Relaxed surfaces of WTeSe (P-6m2)

Miller indices refer to the conventional cell with roughly a = 3.4 Å, c = 13.7 Å. A slab's termination, or an adsorbate's site, needn't be the most stable one. Unless it was free, the lattice is the bulk crystal's, which may come from another functional.

A (0001) slab (2 Se, 2 Te and 2 W atoms), relaxed in r2SCAN+rVV10 with the first 2 atoms held:
6
Lattice="3.4122 0 0 -1.7061 2.9551 0 0 0 25.0707" pbc="T T F"
Se 0 0 10.625
Te 0 1.97 14
Se 0 0 7.371
W 0 1.97 8.997
W 0 0 15.851
Te 0 1.97 17.699

A (11-28) slab (18 Se, 18 Te and 18 W atoms), relaxed in r2SCAN+rVV10:
54
Lattice="5.9101 0 0 0 19.3423 0 0 0 27.0227" pbc="T T F"
Te 2.48 9.021 7.286
Se 5.67 18.145 7.646
Te 4.555 7.024 7.678
Se 2.662 16.997 8.624
W 0.21 8.625 9.165
Se 0.751 1.859 9.423
Te 1.772 10.893 9.463
W 1.079 18.951 9.557
Te 1.72 6.328 9.68
W 3.3 8.558 9.821
W 4.845 17.517 9.811
Se 0.066 15.315 9.915
Te 4.808 4.953 10.89
Se 3.166 19.016 11.003
W 2.029 16.64 11.073
Te 4.982 10.049 11.16
Se 3.057 14.344 11.172
W 5.77 7.428 11.364
Se 0.17 18.101 11.992
W 2.975 6.327 12.249
W 5 15.64 12.221
Te 1.886 3.78 12.259
Te 2.024 8.807 12.357
Se 0.091 13.316 12.48
Te 4.81 2.315 13.145
Se 3.069 16.872 13.352
W 5.652 4.895 13.511
W 2.075 14.567 13.511
Se 3.069 12.262 13.67
Te 4.81 7.476 13.878
Se 0.091 15.817 14.543
Te 2.024 0.984 14.665
W 2.975 3.463 14.774
Te 1.886 6.011 14.764
W 5 13.493 14.801
Se 0.17 11.032 15.031
W 5.77 2.363 15.658
Se 3.057 14.79 15.851
Te 4.982 19.084 15.863
Se 3.166 10.117 16.02
W 2.029 12.493 15.95
Te 4.808 4.838 16.133
Se 0.066 13.818 17.108
W 3.3 1.233 17.202
W 4.845 11.616 17.211
Te 1.72 3.463 17.343
W 1.079 10.182 17.466
Se 0.751 7.932 17.6
Te 1.772 18.24 17.56
W 0.21 1.166 17.858
Se 2.662 12.136 18.399
Te 4.555 2.767 19.344
Se 5.67 10.988 19.376
Te 2.48 0.769 19.737

A (10-15) slab (12 Se, 12 Te and 12 W atoms), relaxed in r2SCAN+rVV10 with the first 18 atoms held:
36
Lattice="3.4122 0 0 1.7061 20.153 0 0 0 27.673" pbc="T T F"
Te 1.706 3.007 11.389
W 3.412 15.425 11.741
Se 3.412 12.874 11.888
W 3.412 4.987 12.076
Te 3.412 7.69 12.093
Se 1.706 17.254 12.265
Te 3.412 0.84 13.399
W 1.706 13.258 13.751
Se 1.706 10.707 13.897
W 1.706 2.821 14.086
Te 1.706 5.524 14.103
Se 3.412 15.087 14.274
Te 3.412 18.827 15.408
W 3.412 11.092 15.76
Se 3.412 8.541 15.907
W 3.412 0.654 16.095
Te 3.412 3.357 16.112
Se 1.706 12.921 16.284
Te 1.706 7.915 7.636
Se 3.412 17.134 7.94
Te 3.412 4.883 9.273
W 3.412 8.845 9.499
Te 1.706 10.946 9.717
W 1.706 17.488 9.77
Se 1.706 14.971 9.895
W 1.706 6.785 10.145
Se 3.412 19.32 10.221
W 1.706 9.469 17.613
Te 1.706 16.524 17.677
Se 1.706 5.711 17.775
W 3.412 18.583 18.097
Te 1.706 1.132 18.168
W 3.412 7.481 18.302
Se 3.412 11.187 18.351
Se 1.706 8.436 19.928
Te 1.706 18.762 20.188

A (10-13) slab (20 Se, 20 Te and 20 W atoms), relaxed in r2SCAN+rVV10 with the first 22 atoms held:
60
Lattice="6.8244 0 0 1.7061 16.3226 0 0 0 27.1461" pbc="T T F"
W 3.412 3.614 11.562
W 6.824 3.614 11.562
Se 1.706 5.515 11.619
Se 5.118 5.515 11.619
Te 1.706 9.419 11.798
Te 5.118 9.419 11.798
W 3.412 11.508 11.976
W 6.824 11.508 11.976
Se 3.412 1.177 12.332
Se 6.824 1.177 12.332
Te 1.706 12.526 13.808
Te 5.118 12.526 13.808
W 1.706 2.009 14.044
W 5.118 2.009 14.044
Se 3.412 3.91 14.1
Se 6.824 3.91 14.1
Te 3.412 7.814 14.279
Te 6.824 7.814 14.279
W 1.706 9.903 14.457
W 5.118 9.903 14.457
Se 3.412 15.895 14.814
Se 6.824 15.895 14.814
Se 6.825 4.209 7.48
Te 1.92 14.516 7.58
Te 4.909 14.513 7.58
Se 3.412 6.121 7.963
W 1.592 5.059 9.185
W 5.233 5.06 9.185
Se 6.825 6.986 9.222
Te 3.412 10.946 9.201
Te 6.824 11.091 9.227
W 1.832 13.032 9.655
W 4.992 13.031 9.655
Se 1.718 2.676 9.897
Se 5.107 2.677 9.897
Te 6.824 14.193 11.26
Te 3.411 14.265 11.382
Te 3.412 10.795 16.366
Te 6.825 10.828 16.358
W 6.824 0.444 16.492
W 3.412 0.455 16.507
Se 1.676 2.347 16.537
Se 5.149 2.348 16.536
Te 1.689 6.008 16.76
Te 5.136 6.008 16.759
W 3.413 8.143 17.006
W 6.824 8.181 16.988
Se 5.118 14.304 17.017
Se 1.706 14.34 17.417
W 3.69 15.412 18.719
W 6.547 15.412 18.719
Se 3.413 1.115 18.945
Te 1.714 9.114 18.959
Te 5.111 9.113 18.961
Se 6.824 0.731 19.075
W 1.312 6.57 19.263
W 5.511 6.569 19.261
Te 3.411 5.096 20.128
Se 5.118 14.329 20.415
Te 6.824 5.508 21.279
